Relaxed crystal structures

NaNbO3 (Pbcm), relaxed in r2SCAN:
{"group": "Pbcm", "cell": {"a": 5.503, "b": 5.581, "c": 15.449}, "sites": [["Na", "4c", 0.7421, 0.25, 0], ["Na", "4d", 0.26, 0.7966, 0.25], ["Nb", "8e", 0.2438, 0.2761, 0.1252], ["O", "4c", 0.3176, 0.25, 0], ["O", "4d", 0.1807, 0.2248, 0.25], ["O", "8e", 0.5417, 0.0333, 0.143], ["O", "8e", 0.9593, 0.4555, 0.1078]]}

Na2LaNbO5 (P4/nmm), relaxed in r2SCAN:
{"group": "P4/nmm", "origin": 2, "cell": {"a": 5.735, "c": 8.274}, "sites": [["Na", "2a", 0.75, 0.25, 0], ["Na", "2c", 0.25, 0.25, 0.7597], ["La", "2b", 0.75, 0.25, 0.5], ["Nb", "2c", 0.25, 0.25, 0.2497], ["O", "8j", 0.0207, 0.0207, 0.3228], ["O", "2c", 0.25, 0.25, 0.0271]]}

Na25ZrNb7O32 (P1), relaxed in r2SCAN:
{"group": "P1", "cell": {"a": 8.565, "b": 8.605, "c": 11.566, "alpha": 102.81, "beta": 103.1, "gamma": 98.26}, "sites": [["Na", "1a", 0.862, 0.04, 0.046], ["Na", "1a", 0.0883, 1.017, 0.947], ["Na", "1a", 0.0558, 0.006, 0.4709], ["Na", "1a", 0.5327, 0.4888, -0.0164], ["Na", "1a", 0.5412, 0.4974, 0.4794], ["Na", "1a", 0.0394, 0.4936, 0.2297], ["Na", "1a", 0.0425, 0.4979, 0.7291], ["Na", "1a", 0.5382, -0.0062, 0.229], ["Na", "1a", 0.5447, -0.0015, 0.7323], ["Na", "1a", 0.794, 0.2881, 0.9877], ["Na", "1a", 0.2775, 0.7568, -0.0187], ["Na", "1a", 0.795, 0.2447, 0.4828], ["Na", "1a", 0.2819, 0.7503, 0.475], ["Na", "1a", 0.9211, 0.1315, 0.2656], ["Na", "1a", 0.9168, 0.1221, 0.7262], ["Na", "1a", 0.1623, 0.8738, 0.2261], ["Na", "1a", 0.1667, 0.8723, 0.7204], ["Na", "1a", 0.9213, 0.6265, -0.0082], ["Na", "1a", 0.9156, 0.62, 0.4911], ["Na", "1a", 0.6283, 0.8152, -0.0146], ["Na", "1a", 0.6601, 0.8688, 0.49], ["Na", "1a", 0.1733, 0.3786, 0.4698], ["Na", "1a", 0.1657, 0.3792, 0.97], ["Na", "1a", 0.4216, 0.1214, 0.4679], ["Na", "1a", 0.4325, 0.122, 0.9729], ["Zr", "1a", 0.277, 0.2316, 0.2137], ["Nb", "1a", 0.2835, 0.2387, 0.7142], ["Nb", "1a", 0.7989, 0.7541, 0.2499], ["Nb", "1a", 0.8026, 0.7557, 0.7448], ["Nb", "1a", 0.6738, 0.3653, 0.2346], ["Nb", "1a", 0.676, 0.3659, 0.7304], ["Nb", "1a", 0.4026, 0.6286, 0.2305], ["Nb", "1a", 0.4056, 0.6293, 0.7267], ["O", "1a", 0.1887, 0.1438, 0.338], ["O", "1a", 0.2032, 0.1551, 0.8323], ["O", "1a", 0.8727, 0.838, 0.1287], ["O", "1a", 0.884, 0.8409, 0.6292], ["O", "1a", 0.4351, 0.3885, 0.1336], ["O", "1a", 0.4292, 0.3855, 0.6316], ["O", "1a", 0.6565, 0.6108, 0.3324], ["O", "1a", 0.6549, 0.6097, 0.8292], ["O", "1a", 0.8757, 0.3791, 0.3487], ["O", "1a", 0.8779, 0.378, 0.8416], ["O", "1a", 0.4163, 0.8289, 0.3425], ["O", "1a", 0.4121, 0.8266, 0.8399], ["O", "1a", 0.2044, 0.6206, 0.1167], ["O", "1a", 0.2069, 0.6213, 0.6142], ["O", "1a", 0.6779, 0.1697, 0.1204], ["O", "1a", 0.667, 0.1675, 0.6187], ["O", "1a", 0.7723, 0.5075, 0.1384], ["O", "1a", 0.7723, 0.5067, 0.6361], ["O", "1a", 0.5453, 0.7246, 0.1369], ["O", "1a", 0.5483, 0.7276, 0.636], ["O", "1a", 0.3094, 0.4957, 0.3274], ["O", "1a", 0.3118, 0.4901, 0.8231], ["O", "1a", 0.543, 0.2651, 0.3284], ["O", "1a", 0.5393, 0.2697, 0.8267], ["O", "1a", 0.0642, 0.2463, 0.1019], ["O", "1a", 0.0814, 0.252, 0.6145], ["O", "1a", 0.2954, 0.0219, 0.1058], ["O", "1a", 0.3002, 0.0385, 0.6157], ["O", "1a", 1.004, 0.7431, 0.3469], ["O", "1a", 1.006, 0.7435, 0.8445], ["O", "1a", 0.7855, 0.9562, 0.3506], ["O", "1a", 0.7887, 0.9566, 0.8464]]}

Na3NbO4 (P1), no spin, relaxed in r2SCAN:
{"group": "P1", "cell": {"a": 8.557, "b": 8.596, "c": 11.528, "alpha": 102.38, "beta": 102.62, "gamma": 98.98}, "sites": [["Na", "1a", 0.862, 0.04, 0.046], ["Na", "1a", 0.0884, 1.0071, 0.9451], ["Na", "1a", 0.0391, -0.0258, 0.4898], ["Na", "1a", 0.5299, 0.4836, -0.0193], ["Na", "1a", 0.5386, 0.4916, 0.478], ["Na", "1a", 0.0408, 0.4944, 0.2357], ["Na", "1a", 0.0421, 0.4929, 0.729], ["Na", "1a", 0.538, -0.0122, 0.2271], ["Na", "1a", 0.5404, -0.0082, 0.7266], ["Na", "1a", 0.7821, 0.2817, 0.9818], ["Na", "1a", 0.2774, 0.7433, -0.0235], ["Na", "1a", 0.7959, 0.2391, 0.4845], ["Na", "1a", 0.9248, 0.1247, 0.2711], ["Na", "1a", 0.9134, 0.1181, 0.7266], ["Na", "1a", 0.159, 0.8637, 0.2338], ["Na", "1a", 0.1717, 0.8665, 0.7166], ["Na", "1a", 0.9186, 0.6221, -0.0094], ["Na", "1a", 0.9284, 0.6129, 0.4921], ["Na", "1a", 0.6299, 0.8096, -0.0193], ["Na", "1a", 0.6464, 0.8555, 0.4913], ["Na", "1a", 0.1815, 0.3808, 0.469], ["Na", "1a", 0.1656, 0.3755, 0.968], ["Na", "1a", 0.415, 0.1, 0.4674], ["Na", "1a", 0.432, 0.1174, 0.9669], ["Nb", "1a", 0.2795, 0.2256, 0.21], ["Nb", "1a", 0.2795, 0.2383, 0.7141], ["Nb", "1a", 0.7914, 0.75, 0.2475], ["Nb", "1a", 0.8053, 0.7513, 0.7433], ["Nb", "1a", 0.6716, 0.3582, 0.2307], ["Nb", "1a", 0.6752, 0.3626, 0.7301], ["Nb", "1a", 0.3985, 0.6242, 0.2307], ["Nb", "1a", 0.4044, 0.6267, 0.7234], ["O", "1a", 0.198, 0.145, 0.3302], ["O", "1a", 0.1987, 0.1519, 0.8331], ["O", "1a", 0.8719, 0.8375, 0.1282], ["O", "1a", 0.888, 0.8376, 0.6256], ["O", "1a", 0.428, 0.3689, 0.1269], ["O", "1a", 0.4292, 0.385, 0.6319], ["O", "1a", 0.6461, 0.5997, 0.3264], ["O", "1a", 0.6607, 0.6041, 0.8303], ["O", "1a", 0.8705, 0.3705, 0.3458], ["O", "1a", 0.8771, 0.3719, 0.8406], ["O", "1a", 0.4126, 0.8213, 0.337], ["O", "1a", 0.4136, 0.8246, 0.8387], ["O", "1a", 0.1991, 0.6131, 0.1163], ["O", "1a", 0.2058, 0.6134, 0.6168], ["O", "1a", 0.6764, 0.1617, 0.1182], ["O", "1a", 0.6634, 0.1634, 0.618], ["O", "1a", 0.768, 0.4991, 0.1346], ["O", "1a", 0.7745, 0.5024, 0.6343], ["O", "1a", 0.5389, 0.7158, 0.1317], ["O", "1a", 0.5582, 0.723, 0.6396], ["O", "1a", 0.3073, 0.4699, 0.316], ["O", "1a", 0.3117, 0.488, 0.8248], ["O", "1a", 0.5318, 0.255, 0.3218], ["O", "1a", 0.5382, 0.2653, 0.8271], ["O", "1a", 0.0769, 0.2389, 0.1073], ["O", "1a", 0.0774, 0.2468, 0.6119], ["O", "1a", 0.296, 0.0255, 0.1095], ["O", "1a", 0.2992, 0.0427, 0.6192], ["O", "1a", 0.99, 0.7344, 0.3414], ["O", "1a", 1.009, 0.7389, 0.8434], ["O", "1a", 0.7792, 0.9495, 0.3507], ["O", "1a", 0.794, 0.9531, 0.8462]]}

Na26YNb7O32 (P1), relaxed in r2SCAN:
{"group": "P1", "cell": {"a": 8.606, "b": 8.731, "c": 11.65, "alpha": 102.41, "beta": 103.45, "gamma": 98.04}, "sites": [["Na", "1a", 0.818, 0.041, 0.066], ["Na", "1a", 0.1964, 0.9375, 0.4394], ["Na", "1a", 0.0526, 0.0153, 0.97], ["Na", "1a", 0.9673, 0.9886, 0.5308], ["Na", "1a", 0.5036, 0.4881, 0.008], ["Na", "1a", 0.5198, 0.5047, 0.4986], ["Na", "1a", 0.0102, 0.4905, 0.2501], ["Na", "1a", 0.01, 0.4973, 0.7535], ["Na", "1a", 0.5045, -0.0062, 0.2503], ["Na", "1a", 0.5095, -0.0037, 0.7532], ["Na", "1a", 0.7691, 0.2991, 0.018], ["Na", "1a", 0.25, 0.7543, 0.0007], ["Na", "1a", 0.7674, 0.2552, 0.5081], ["Na", "1a", 0.2691, 0.7002, 0.4967], ["Na", "1a", 0.8932, 0.1283, 0.2912], ["Na", "1a", 0.8811, 0.1264, 0.7617], ["Na", "1a", 0.1236, 0.8693, 0.2141], ["Na", "1a", 0.1386, 0.8689, 0.7477], ["Na", "1a", 0.8869, 0.6259, 0.0125], ["Na", "1a", 0.8867, 0.6182, 0.5132], ["Na", "1a", 0.5965, 0.8074, 0.0059], ["Na", "1a", 0.6189, 0.8657, 0.5077], ["Na", "1a", 0.1325, 0.3644, 0.4924], ["Na", "1a", 0.1312, 0.3764, 0.9931], ["Na", "1a", 0.4126, 0.1788, 0.498], ["Na", "1a", 0.4021, 0.122, 0.9986], ["Y", "1a", 0.2452, 0.2303, 0.2317], ["Nb", "1a", 0.2498, 0.2395, 0.7396], ["Nb", "1a", 0.7677, 0.7545, 0.2722], ["Nb", "1a", 0.7686, 0.7524, 0.764], ["Nb", "1a", 0.648, 0.3696, 0.2601], ["Nb", "1a", 0.6442, 0.3681, 0.756], ["Nb", "1a", 0.3719, 0.6242, 0.2489], ["Nb", "1a", 0.3738, 0.6234, 0.749], ["O", "1a", 0.1578, 0.1363, 0.3669], ["O", "1a", 0.1727, 0.1546, 0.8558], ["O", "1a", 0.8398, 0.8378, 0.1505], ["O", "1a", 0.85, 0.843, 0.6501], ["O", "1a", 0.4147, 0.4, 0.1581], ["O", "1a", 0.3963, 0.3852, 0.6551], ["O", "1a", 0.6302, 0.6143, 0.3566], ["O", "1a", 0.6221, 0.6067, 0.85], ["O", "1a", 0.853, 0.3825, 0.3719], ["O", "1a", 0.8453, 0.3813, 0.8661], ["O", "1a", 0.3779, 0.8208, 0.363], ["O", "1a", 0.3817, 0.8178, 0.8589], ["O", "1a", 0.1749, 0.617, 0.1347], ["O", "1a", 0.1732, 0.6145, 0.638], ["O", "1a", 0.6474, 0.1799, 0.1453], ["O", "1a", 0.6386, 0.1745, 0.6444], ["O", "1a", 0.7473, 0.5161, 0.165], ["O", "1a", 0.7391, 0.5077, 0.6598], ["O", "1a", 0.5173, 0.7261, 0.161], ["O", "1a", 0.5121, 0.7217, 0.6552], ["O", "1a", 0.283, 0.4996, 0.3492], ["O", "1a", 0.2809, 0.4861, 0.845], ["O", "1a", 0.5283, 0.273, 0.3573], ["O", "1a", 0.5074, 0.2701, 0.8487], ["O", "1a", 0.0163, 0.2426, 0.1116], ["O", "1a", 0.0454, 0.2525, 0.6433], ["O", "1a", 0.2664, 0.0071, 0.1156], ["O", "1a", 0.2634, 0.0414, 0.6402], ["O", "1a", 0.9731, 0.7483, 0.3755], ["O", "1a", 0.9709, 0.7404, 0.8628], ["O", "1a", 0.7485, 0.9521, 0.3715], ["O", "1a", 0.7501, 0.9456, 0.8652]]}

Na26ScNb7O32 (P1), relaxed in r2SCAN:
{"group": "P1", "cell": {"a": 8.58, "b": 8.659, "c": 11.657, "alpha": 103.32, "beta": 103.72, "gamma": 97.6}, "sites": [["Na", "1a", 0.822, 0.042, 0.067], ["Na", "1a", 0.1724, 0.946, 0.4283], ["Na", "1a", 0.0462, 0.0234, 0.9648], ["Na", "1a", 0.9488, 0.9807, 0.5318], ["Na", "1a", 0.4913, 0.4914, 0.0036], ["Na", "1a", 0.5042, 0.5051, 0.4933], ["Na", "1a", -0.0031, 0.4893, 0.2464], ["Na", "1a", -0.0031, 0.4984, 0.7492], ["Na", "1a", 0.4894, 0.9971, 0.2474], ["Na", "1a", 0.4956, 0.9981, 0.7493], ["Na", "1a", 0.7579, 0.2926, 0.011], ["Na", "1a", 0.238, 0.7587, -0.0019], ["Na", "1a", 0.7555, 0.2516, 0.5012], ["Na", "1a", 0.2514, 0.7093, 0.4933], ["Na", "1a", 0.884, 0.1287, 0.289], ["Na", "1a", 0.8689, 0.1276, 0.7569], ["Na", "1a", 0.1149, 0.8787, 0.2062], ["Na", "1a", 0.1244, 0.8703, 0.7432], ["Na", "1a", 0.8741, 0.6253, 0.0102], ["Na", "1a", 0.8707, 0.6164, 0.5099], ["Na", "1a", 0.5835, 0.8217, 0.007], ["Na", "1a", 0.6031, 0.8703, 0.506], ["Na", "1a", 0.1241, 0.3677, 0.4828], ["Na", "1a", 0.1248, 0.3782, 0.9908], ["Na", "1a", 0.402, 0.1755, 0.4857], ["Na", "1a", 0.3892, 0.1283, 0.9946], ["Sc", "1a", 0.2323, 0.233, 0.2235], ["Nb", "1a", 0.2369, 0.2399, 0.7315], ["Nb", "1a", 0.7527, 0.7546, 0.2687], ["Nb", "1a", 0.7551, 0.7556, 0.7633], ["Nb", "1a", 0.6314, 0.3661, 0.2534], ["Nb", "1a", 0.6311, 0.3679, 0.7498], ["Nb", "1a", 0.3566, 0.6241, 0.2456], ["Nb", "1a", 0.3605, 0.6267, 0.7453], ["O", "1a", 0.1538, 0.1443, 0.349], ["O", "1a", 0.159, 0.1559, 0.8473], ["O", "1a", 0.8287, 0.839, 0.1498], ["O", "1a", 0.8354, 0.8434, 0.6486], ["O", "1a", 0.3964, 0.3952, 0.1513], ["O", "1a", 0.3831, 0.3847, 0.6485], ["O", "1a", 0.614, 0.6153, 0.352], ["O", "1a", 0.6096, 0.6112, 0.8471], ["O", "1a", 0.8375, 0.3812, 0.3665], ["O", "1a", 0.8326, 0.3809, 0.8614], ["O", "1a", 0.362, 0.8252, 0.3599], ["O", "1a", 0.3672, 0.8239, 0.8565], ["O", "1a", 0.1605, 0.621, 0.1299], ["O", "1a", 0.1592, 0.6163, 0.6333], ["O", "1a", 0.637, 0.174, 0.1381], ["O", "1a", 0.6255, 0.1713, 0.6372], ["O", "1a", 0.7322, 0.5143, 0.1598], ["O", "1a", 0.7257, 0.5076, 0.6556], ["O", "1a", 0.5028, 0.7278, 0.1575], ["O", "1a", 0.4986, 0.7246, 0.6527], ["O", "1a", 0.2687, 0.4982, 0.3429], ["O", "1a", 0.268, 0.4887, 0.8397], ["O", "1a", 0.5109, 0.2729, 0.3487], ["O", "1a", 0.494, 0.2711, 0.8419], ["O", "1a", 0.0185, 0.2472, 0.1125], ["O", "1a", 0.0321, 0.2523, 0.6337], ["O", "1a", 0.2561, 0.0231, 0.1151], ["O", "1a", 0.2487, 0.0375, 0.6312], ["O", "1a", 0.9577, 0.7481, 0.3749], ["O", "1a", 0.9589, 0.7443, 0.8623], ["O", "1a", 0.7359, 0.9568, 0.3703], ["O", "1a", 0.7391, 0.9543, 0.8645]]}

Na26InNb7O32 (P1), relaxed in r2SCAN:
{"group": "P1", "cell": {"a": 8.596, "b": 8.682, "c": 11.658, "alpha": 102.99, "beta": 103.58, "gamma": 97.81}, "sites": [["Na", "1a", 0.819, 0.042, 0.066], ["Na", "1a", 0.1851, 0.944, 0.4349], ["Na", "1a", 0.0505, 0.0244, 0.9691], ["Na", "1a", 0.9572, 0.9857, 0.5328], ["Na", "1a", 0.497, 0.4917, 0.0056], ["Na", "1a", 0.512, 0.5076, 0.4956], ["Na", "1a", 1.004, 0.4902, 0.2473], ["Na", "1a", 1.0029, 0.5, 0.7519], ["Na", "1a", 0.4963, 0.9999, 0.2493], ["Na", "1a", 0.5012, 0.9995, 0.7516], ["Na", "1a", 0.7623, 0.2966, 0.0136], ["Na", "1a", 0.242, 0.7588, 0.9988], ["Na", "1a", 0.7623, 0.2545, 0.5048], ["Na", "1a", 0.2591, 0.7052, 0.4949], ["Na", "1a", 0.8907, 0.1312, 0.2891], ["Na", "1a", 0.8747, 0.1296, 0.76], ["Na", "1a", 0.1193, 0.881, 0.2107], ["Na", "1a", 0.1311, 0.8723, 0.7465], ["Na", "1a", 0.8801, 0.6278, 0.0119], ["Na", "1a", 0.8788, 0.619, 0.5127], ["Na", "1a", 0.5879, 0.8171, 0.0074], ["Na", "1a", 0.6107, 0.8718, 0.5085], ["Na", "1a", 0.1294, 0.368, 0.4872], ["Na", "1a", 0.1293, 0.3795, 0.9937], ["Na", "1a", 0.408, 0.1812, 0.4904], ["Na", "1a", 0.395, 0.1307, 0.9984], ["In", "1a", 0.2392, 0.2359, 0.2274], ["Nb", "1a", 0.2427, 0.2421, 0.7357], ["Nb", "1a", 0.7607, 0.757, 0.2718], ["Nb", "1a", 0.7613, 0.7567, 0.7644], ["Nb", "1a", 0.6411, 0.3699, 0.257], ["Nb", "1a", 0.6369, 0.37, 0.7526], ["Nb", "1a", 0.3639, 0.6276, 0.2469], ["Nb", "1a", 0.3666, 0.6275, 0.7473], ["O", "1a", 0.1574, 0.142, 0.3584], ["O", "1a", 0.1653, 0.1582, 0.8517], ["O", "1a", 0.8331, 0.8401, 0.1508], ["O", "1a", 0.8422, 0.8453, 0.6498], ["O", "1a", 0.4036, 0.398, 0.1541], ["O", "1a", 0.3892, 0.387, 0.652], ["O", "1a", 0.6224, 0.6174, 0.3544], ["O", "1a", 0.6154, 0.6119, 0.8489], ["O", "1a", 0.8457, 0.3837, 0.3694], ["O", "1a", 0.838, 0.3834, 0.8637], ["O", "1a", 0.3698, 0.824, 0.363], ["O", "1a", 0.3738, 0.8236, 0.8581], ["O", "1a", 0.1671, 0.6229, 0.1331], ["O", "1a", 0.1654, 0.6175, 0.6359], ["O", "1a", 0.6424, 0.1783, 0.1418], ["O", "1a", 0.6313, 0.1743, 0.6404], ["O", "1a", 0.7385, 0.5167, 0.1625], ["O", "1a", 0.7318, 0.5098, 0.6578], ["O", "1a", 0.5084, 0.7281, 0.1595], ["O", "1a", 0.5045, 0.7254, 0.6541], ["O", "1a", 0.2757, 0.4985, 0.3455], ["O", "1a", 0.2741, 0.4901, 0.8427], ["O", "1a", 0.5209, 0.276, 0.3537], ["O", "1a", 0.5001, 0.2729, 0.8452], ["O", "1a", 0.0136, 0.2479, 0.1109], ["O", "1a", 0.0383, 0.2545, 0.6382], ["O", "1a", 0.2628, 0.0157, 0.1144], ["O", "1a", 0.2548, 0.0409, 0.6361], ["O", "1a", 0.9654, 0.7505, 0.3761], ["O", "1a", 0.9642, 0.7455, 0.8634], ["O", "1a", 0.7422, 0.9575, 0.3716], ["O", "1a", 0.7437, 0.9534, 0.8647]]}

Na26GaNb7O32 (P1), relaxed in r2SCAN:
{"group": "P1", "cell": {"a": 8.567, "b": 8.636, "c": 11.624, "alpha": 103, "beta": 103.34, "gamma": 97.95}, "sites": [["Na", "1a", 0.824, 0.042, 0.067], ["Na", "1a", 0.1759, 0.9602, 0.4241], ["Na", "1a", 0.0526, 0.018, 0.9639], ["Na", "1a", 0.9582, 0.9757, 0.5357], ["Na", "1a", 0.4968, 0.4835, 0.0111], ["Na", "1a", 0.5139, 0.5022, 0.4985], ["Na", "1a", 1.0123, 0.4908, 0.251], ["Na", "1a", 1.0107, 0.4953, 0.752], ["Na", "1a", 0.5017, 1.0013, 0.2502], ["Na", "1a", 0.5103, 0.9963, 0.7536], ["Na", "1a", 0.7713, 0.2974, 0.018], ["Na", "1a", 0.2519, 0.7559, 1.0024], ["Na", "1a", 0.7782, 0.2511, 0.5065], ["Na", "1a", 0.2658, 0.735, 0.507], ["Na", "1a", 0.905, 0.1341, 0.2887], ["Na", "1a", 0.8823, 0.1254, 0.7609], ["Na", "1a", 0.1287, 0.8777, 0.2057], ["Na", "1a", 0.1379, 0.8679, 0.7482], ["Na", "1a", 0.8859, 0.6239, 0.0137], ["Na", "1a", 0.8856, 0.6152, 0.5134], ["Na", "1a", 0.5963, 0.8115, 0.0088], ["Na", "1a", 0.6158, 0.871, 0.5098], ["Na", "1a", 0.1483, 0.3776, 0.4789], ["Na", "1a", 0.1385, 0.3782, 0.9949], ["Na", "1a", 0.421, 0.1698, 0.4852], ["Na", "1a", 0.4037, 0.1259, 0.996], ["Ga", "1a", 0.2299, 0.2157, 0.2039], ["Nb", "1a", 0.2499, 0.2362, 0.7314], ["Nb", "1a", 0.7641, 0.7556, 0.2701], ["Nb", "1a", 0.7683, 0.7519, 0.7663], ["Nb", "1a", 0.6475, 0.3664, 0.264], ["Nb", "1a", 0.645, 0.3646, 0.7535], ["Nb", "1a", 0.3669, 0.6292, 0.2581], ["Nb", "1a", 0.3736, 0.6244, 0.7489], ["O", "1a", 0.1819, 0.1577, 0.3394], ["O", "1a", 0.1708, 0.1523, 0.8482], ["O", "1a", 0.8437, 0.8414, 0.1519], ["O", "1a", 0.8492, 0.841, 0.6514], ["O", "1a", 0.3921, 0.3802, 0.1661], ["O", "1a", 0.3973, 0.3817, 0.6513], ["O", "1a", 0.6239, 0.6142, 0.3558], ["O", "1a", 0.6225, 0.6072, 0.8504], ["O", "1a", 0.8598, 0.3842, 0.3685], ["O", "1a", 0.8462, 0.3784, 0.8652], ["O", "1a", 0.3747, 0.8388, 0.3628], ["O", "1a", 0.3815, 0.8213, 0.8608], ["O", "1a", 0.1733, 0.62, 0.1369], ["O", "1a", 0.1733, 0.6162, 0.6383], ["O", "1a", 0.6478, 0.1768, 0.1435], ["O", "1a", 0.6408, 0.1681, 0.6419], ["O", "1a", 0.7424, 0.5159, 0.163], ["O", "1a", 0.7402, 0.5057, 0.6594], ["O", "1a", 0.5149, 0.7253, 0.1616], ["O", "1a", 0.5133, 0.7242, 0.6573], ["O", "1a", 0.2821, 0.5229, 0.3623], ["O", "1a", 0.2801, 0.484, 0.8429], ["O", "1a", 0.548, 0.2748, 0.3667], ["O", "1a", 0.5056, 0.267, 0.8454], ["O", "1a", 0.0284, 0.243, 0.1131], ["O", "1a", 0.0467, 0.249, 0.633], ["O", "1a", 0.2664, 0.0212, 0.1122], ["O", "1a", 0.261, 0.0328, 0.63], ["O", "1a", 0.9693, 0.7518, 0.3775], ["O", "1a", 0.9722, 0.741, 0.8652], ["O", "1a", 0.7507, 0.9588, 0.3724], ["O", "1a", 0.7526, 0.9512, 0.8671]]}
